Relaxed point defects in Ba2TiHfO6 (Fm-3m)

Each is one defect in a periodic cell, named by the atoms that it adds and removes. Nearby atoms may have rearranged, and its site needn't be the most stable one. Unless it was free, the lattice is the bulk crystal's, which may come from another functional.

One Ba vacancy (Ba11Hf6O36Ti6, charge -2), loosely relaxed in r2SCAN:
59
Lattice="8.1643 4.0821 -4.0821 4.0821 -8.1643 -4.0821 -4.0821 -4.0821 -8.1643" pbc="T T T"
Ba 6.134 -6.127 -14.29
O 6.109 -8.155 -12.261
O 2.104 -8.118 -12.3
O 4.092 -6.16 -12.256
Hf 4.09 -4.084 -12.259
O 4.073 -2.002 -12.257
Ti 0.04 -12.211 -12.219
Ti 4.044 -8.207 -12.21
O 8.128 -6.06 -12.206
O 6.16 -4.072 -12.24
O 4.133 -8.122 -10.271
O -0.002 -4.08 -10.253
O 8.157 -4.08 -10.253
O 4.045 -0.045 -10.276
O -0.042 -8.116 -10.151
Ba 2.033 -6.141 -10.198
Ba 6.115 -6.124 -10.215
O 4.074 -4.077 -10.157
Ba 2.037 -2.035 -10.206
Ba 6.141 -2.026 -10.218
Ti 0.036 -8.195 -8.204
Hf 4.039 -8.204 -8.201
O 8.159 -6.174 -8.178
O -0.005 -6.142 -8.164
O 4.08 -6.082 -8.171
O -2.098 -4.119 -8.213
O 2.081 -4.075 -8.169
Ti 4.075 -4.081 -8.159
O 6.07 -4.084 -8.168
Hf 8.172 -4.073 -8.17
O 10.244 -4.095 -8.184
O 4.089 -2.079 -8.171
O 0.05 -1.984 -8.215
O 8.173 -2.004 -8.162
Hf 4.117 0.043 -8.214
O 1.981 -8.12 -8.134
Hf -0.039 -4.052 -8.128
O 6.189 -0.045 -8.125
O 4.088 -4.082 -6.166
O 8.172 -0.005 -6.165
O 4.078 -8.17 -6.112
Ba 2.036 -6.122 -6.13
Ba 6.118 -6.135 -6.114
O 0.048 -4.119 -6.071
O 8.175 -4.078 -6.097
Ba 2.038 -2.043 -6.133
Ba 6.129 -2.043 -6.128
O 4.088 0.002 -6.093
Ba 6.14 2.049 -6.147
O 4.044 -6.183 -4.133
O 2.024 -4.089 -4.079
Ti -0.033 -4.043 -4.129
O 0.047 -2.099 -4.053
O 4.086 -2.002 -4.09
O 2.08 -0.004 -4.098
Ti 4.072 -0.011 -4.088
O 6.07 -0.001 -4.086
Hf 4.114 -4.126 -4.041
Ba 2.039 -2.041 -2.044

Hf in place of one O atom (Ba12Hf7O35Ti6, charge +2), relaxed in r2SCAN:
60
Lattice="8.1643 4.0821 -4.0821 4.0821 -8.1643 -4.0821 -4.0821 -4.0821 -8.1643" pbc="T T T"
Ti 7.998 -8.005 -16.079
Ba 6.077 -6.027 -14.264
O 2.145 -8.175 -12.274
Ti 4.104 -8.126 -12.281
O 6.091 -3.808 -12.273
O 6.066 -8.147 -12.182
O 4.102 -6.148 -12.242
O 8.077 -5.981 -12.208
Hf 4.038 -4.102 -12.21
Ti 8.126 -4.038 -12.237
O 3.967 -2.013 -11.91
O 8.099 -3.987 -10.257
Ba 2.058 -10.175 -10.15
O 0.034 -8.174 -10.203
O 4.047 -8.126 -10.22
Ba 2.013 -6.124 -10.196
Ba 6.121 -6.092 -10.181
O -0.087 -4.07 -10.232
O 4.096 -4.163 -10.108
Ba 2.022 -2.036 -10.149
O 4.021 0.165 -10.14
Ba 6.114 -2.07 -9.852
Hf -2.428 -5.587 -8.59
O -0.254 -6.06 -8.263
Hf 4.111 -8.16 -8.247
O 8.175 -6.148 -8.167
O 10.19 -4.079 -8.242
Ti 8.114 -0.018 -8.185
O 1.998 -8.109 -8.072
O 4.107 -6.136 -8.051
O 2.091 -4.171 -8.143
Ti 4.107 -4.118 -8.145
O 6.082 -4.102 -8.12
Hf 8.165 -4.079 -8.149
Hf 0.093 -3.998 -8.133
O -0.01 -1.986 -8.13
O 4.061 -2.046 -8.143
O 8.126 -1.984 -8.112
Hf 4.054 0.063 -8.091
O 6.139 0.051 -8.146
Ba 6.161 -6.154 -6.162
O 4.112 -4.093 -6.199
Ba 2.084 -2.025 -6.217
O 8.162 0.068 -6.155
Ba 2.003 -6.093 -6.127
O -0.036 -4.106 -6.072
O 8.212 -4.082 -6.06
Ba 6.135 -2.011 -6.107
O 4.129 0.081 -6.056
Ba 6.169 2.08 -6.112
O 4.161 -6.16 -4.152
O 2.031 -4.199 -4.22
Hf 4.218 -4.143 -4.176
O 4.224 -2.016 -4.223
O 2.099 -0.006 -4.175
O -0.006 -2.082 -4.14
Ti 4.13 0.08 -4.109
O 6.074 0.031 -4.032
Ba 2.237 -2.257 -2.828
O 0.536 -0.369 -1.712

Hf in place of one O atom (Ba12Hf7O35Ti6, charge +3, atomic moments summing to 0.9 μB), loosely relaxed in r2SCAN:
60
Lattice="8.1643 4.0821 -4.0821 4.0821 -8.1643 -4.0821 -4.0821 -4.0821 -8.1643" pbc="T T T"
Ti 7.985 -7.981 -16.085
Ba 6.073 -6.021 -14.26
O 2.148 -8.171 -12.275
Ti 4.104 -8.138 -12.285
O 6.087 -3.785 -12.298
O 6.065 -8.151 -12.183
O 4.108 -6.152 -12.241
O 8.073 -5.969 -12.205
Hf 4.036 -4.125 -12.202
Ti 8.149 -4.068 -12.236
O 4.001 -2.018 -11.898
O 8.1 -3.994 -10.258
Ba 2.06 -10.178 -10.163
O 0.039 -8.167 -10.197
O 4.047 -8.126 -10.219
Ba 2.011 -6.127 -10.202
Ba 6.124 -6.105 -10.183
O -0.091 -4.08 -10.233
O 4.099 -4.169 -10.104
Ba 2.026 -2.04 -10.146
O 4.007 0.172 -10.143
Ba 6.127 -2.086 -9.855
Hf -2.429 -5.596 -8.585
Hf 4.111 -8.162 -8.259
O -0.306 -6.042 -8.253
O 8.171 -6.153 -8.159
O 2.095 -4.144 -8.151
O 10.192 -4.077 -8.246
O 6.147 0.049 -8.153
Ti 8.108 -0.019 -8.183
O 1.977 -8.091 -8.084
Ti 4.12 -4.139 -8.141
O 6.079 -4.102 -8.119
Hf 8.166 -4.086 -8.146
Hf 0.112 -4.001 -8.131
O -0.015 -1.984 -8.132
O 4.069 -2.047 -8.142
O 8.128 -1.981 -8.108
Hf 4.05 0.043 -8.095
O 4.1 -6.124 -8.05
Ba 6.163 -6.16 -6.154
O 4.115 -4.091 -6.2
Ba 2.089 -2.027 -6.217
O 8.163 0.073 -6.158
Ba 2.005 -6.096 -6.126
O -0.028 -4.102 -6.07
O 8.214 -4.079 -6.059
Ba 6.133 -2.014 -6.105
O 4.129 0.086 -6.056
Ba 6.172 2.074 -6.115
O 4.156 -6.153 -4.15
O 2.031 -4.198 -4.226
Hf 4.219 -4.132 -4.175
O 4.219 -2.005 -4.219
O 2.096 -0.002 -4.172
O -0.019 -2.074 -4.134
Ti 4.131 0.078 -4.112
O 6.073 0.044 -4.037
Ba 2.23 -2.265 -2.828
O 0.537 -0.366 -1.691
